Relaxed structures: Fm-3m CaS(100) on R-3m RbYS2(0001)

5 cells of CaS(100) on 6 of RbYS2(0001), with [011] along [11-20]; the film is strained by +4.7% and +0.7% in the plane and −0.8% along its normal. The learned potential PET-MAD placed the film on the substrate, for up to three pairs of terminations. DFT then relaxed up to 6 Å on each side of the interface, with the rest of the substrate held and the rest of the film rigid, and the same atoms of each slab alone.

The interface (35 Ca, 18 Rb, 71 S and 18 Y atoms), relaxed in r2SCAN+rVV10:
142
Lattice="-2.0237 3.5052 0 -18.2137 -10.5157 0 0 0 56" pbc="T T F"
Rb -16.216 -7.026 6.598
Rb -10.145 -3.521 6.598
Rb -4.074 -0.015 6.598
S -14.178 -8.184 8.646
S -8.107 -4.678 8.646
S -2.036 -1.173 8.646
S -18.21 -8.174 8.671
S -12.139 -4.669 8.671
S -6.068 -1.164 8.671
Y -16.213 -9.359 10.147
Y -10.142 -5.854 10.147
Y -14.154 -5.836 10.104
Y -8.083 -2.331 10.104
Y -4.071 -2.348 10.147
Y -2.012 1.175 10.104
S -16.178 -7.001 11.611
S -12.159 -7.017 11.61
S -10.107 -3.496 11.611
S -6.088 -3.512 11.61
S -4.036 0.01 11.611
S -0.017 -0.007 11.61
Rb -18.214 -8.179 13.919
Rb -14.166 -8.179 13.919
Rb -12.142 -4.674 13.919
Rb -8.095 -4.674 13.919
Rb -6.071 -1.168 13.919
Rb -2.024 -1.168 13.919
S -16.19 -9.347 16.251
S -14.166 -5.842 16.251
S -10.119 -5.842 16.251
S -8.095 -2.337 16.251
S -4.048 -2.337 16.251
S -2.024 1.168 16.251
Y -16.19 -7.011 17.728
Y -12.142 -7.011 17.728
Y -10.119 -3.505 17.728
Y -6.071 -3.505 17.728
Y -4.048 0 17.728
Y 0 0 17.728
S -18.214 -8.179 19.204
S -14.166 -8.179 19.204
S -12.142 -4.674 19.204
S -8.095 -4.674 19.204
S -6.071 -1.168 19.204
S -2.024 -1.168 19.204
Rb -16.19 -9.347 21.536
Rb -14.166 -5.842 21.536
Rb -10.119 -5.842 21.536
Rb -8.095 -2.337 21.536
Rb -4.048 -2.337 21.536
Rb -2.024 1.168 21.536
S -18.206 -10.509 23.869
S -16.204 -7.017 23.875
S -12.127 -7 23.883
S -10.132 -3.511 23.878
S -6.064 -3.499 23.863
S -4.06 -0.005 23.867
Y -14.151 -8.168 25.335
Y -8.078 -4.661 25.334
Y -2.007 -1.157 25.335
Y -18.243 -8.194 25.369
Y -12.162 -4.683 25.385
Y -6.091 -1.178 25.352
S -16.197 -9.349 26.834
S -14.172 -5.844 26.822
S -8.088 -2.331 26.814
S -4.053 -2.337 26.827
S -2.038 1.162 26.82
S -10.107 -5.832 26.854
Rb -16.185 -7.005 28.833
Rb -4.078 -0.014 28.84
Rb -10.062 -3.468 28.852
S -16.22 -7.008 32.378
S -12.564 -4.898 32.44
Ca -6.1 -3.503 32.425
S -8.957 -2.815 32.382
S -5.269 -0.686 32.383
S -1.665 1.395 32.437
Ca -17.063 -9.832 32.474
Ca -13.353 -7.69 32.478
Ca -9.768 -5.621 32.543
Ca -2.438 -1.388 32.548
S -17.028 -9.811 35.241
S -13.39 -7.711 35.243
Ca -16.221 -7.009 35.215
Ca -12.582 -4.908 35.244
S -6.102 -3.503 35.219
Ca -8.927 -2.798 35.219
Ca -5.301 -0.704 35.221
Ca -1.644 1.407 35.243
S -9.741 -5.604 35.269
S -2.463 -1.403 35.27
Ca -17.03 -9.813 38.054
Ca -13.387 -7.709 38.054
S -16.221 -7.008 38.054
Ca -9.744 -5.606 38.054
S -12.578 -4.905 38.054
Ca -6.102 -3.503 38.054
S -8.935 -2.802 38.054
Ca -2.459 -1.4 38.054
S -5.292 -0.699 38.054
S -1.649 1.404 38.054
S -17.03 -9.813 40.873
S -13.387 -7.709 40.873
Ca -16.221 -7.008 40.873
S -9.744 -5.606 40.873
Ca -12.578 -4.905 40.873
S -6.102 -3.503 40.873
Ca -8.935 -2.802 40.873
S -2.459 -1.4 40.873
Ca -5.292 -0.699 40.873
Ca -1.649 1.404 40.873
Ca -17.03 -9.813 43.693
Ca -13.387 -7.709 43.693
S -16.221 -7.008 43.693
Ca -9.744 -5.606 43.693
S -12.578 -4.905 43.693
Ca -6.102 -3.503 43.693
S -8.935 -2.802 43.693
Ca -2.459 -1.4 43.693
S -5.292 -0.699 43.693
S -1.649 1.404 43.693
S -17.03 -9.815 46.494
S -13.387 -7.712 46.494
Ca -16.217 -7.011 46.526
S -9.744 -5.609 46.494
Ca -12.574 -4.908 46.526
S -6.101 -3.505 46.494
Ca -8.931 -2.805 46.526
S -2.459 -1.402 46.494
Ca -5.289 -0.702 46.526
Ca -1.646 1.402 46.526
Ca -17.025 -9.818 49.251
Ca -13.382 -7.715 49.251
S -16.217 -7.012 49.338
Ca -9.739 -5.612 49.251
S -12.574 -4.909 49.338
Ca -6.097 -3.509 49.251
S -8.931 -2.806 49.338
Ca -2.454 -1.406 49.251
S -5.289 -0.703 49.338
S -1.646 1.4 49.338

The strained slab of Fm-3m CaS(100) alone (35 Ca and 35 S atoms), relaxed in r2SCAN+rVV10:
70
Lattice="-2.0237 3.5052 0 -18.2137 -10.5157 0 0 0 30.24" pbc="T T F"
Ca -17.03 -9.817 6.741
Ca -13.385 -7.717 6.741
S -16.22 -7.012 6.655
Ca -9.744 -5.612 6.742
S -12.579 -4.908 6.656
Ca -6.102 -3.508 6.742
S -8.936 -2.806 6.655
Ca -2.457 -1.407 6.742
S -5.292 -0.701 6.655
S -1.65 1.401 6.655
S -17.033 -9.814 9.5
S -13.39 -7.711 9.5
Ca -16.22 -7.014 9.469
S -9.748 -5.608 9.5
Ca -12.58 -4.906 9.469
S -6.106 -3.505 9.501
Ca -8.936 -2.804 9.469
S -2.462 -1.401 9.5
Ca -5.293 -0.701 9.469
Ca -1.65 1.402 9.469
Ca -17.034 -9.812 12.302
Ca -13.391 -7.709 12.302
S -16.224 -7.008 12.302
Ca -9.748 -5.606 12.302
S -12.582 -4.905 12.302
Ca -6.106 -3.502 12.302
S -8.939 -2.801 12.302
Ca -2.463 -1.399 12.302
S -5.296 -0.698 12.302
S -1.653 1.405 12.302
S -17.034 -9.812 15.121
S -13.391 -7.709 15.121
Ca -16.224 -7.008 15.121
S -9.748 -5.606 15.121
Ca -12.582 -4.905 15.121
S -6.106 -3.502 15.121
Ca -8.939 -2.801 15.121
S -2.463 -1.399 15.121
Ca -5.296 -0.698 15.121
Ca -1.653 1.405 15.121
Ca -17.034 -9.812 17.94
Ca -13.391 -7.709 17.94
S -16.224 -7.008 17.94
Ca -9.748 -5.606 17.94
S -12.582 -4.905 17.94
Ca -6.106 -3.502 17.94
S -8.939 -2.801 17.94
Ca -2.463 -1.399 17.94
S -5.296 -0.698 17.94
S -1.653 1.405 17.94
S -17.033 -9.814 20.741
S -13.391 -7.711 20.741
S -9.748 -5.608 20.741
S -6.105 -3.505 20.741
S -2.462 -1.402 20.741
Ca -16.221 -7.01 20.773
Ca -12.578 -4.907 20.773
Ca -8.935 -2.804 20.773
Ca -5.292 -0.701 20.773
Ca -1.65 1.402 20.773
Ca -17.029 -9.818 23.498
Ca -13.386 -7.714 23.498
Ca -9.743 -5.611 23.498
Ca -6.101 -3.508 23.498
Ca -2.458 -1.405 23.498
S -16.221 -7.011 23.586
S -12.578 -4.908 23.586
S -8.935 -2.805 23.586
S -5.292 -0.702 23.586
S -1.649 1.401 23.586
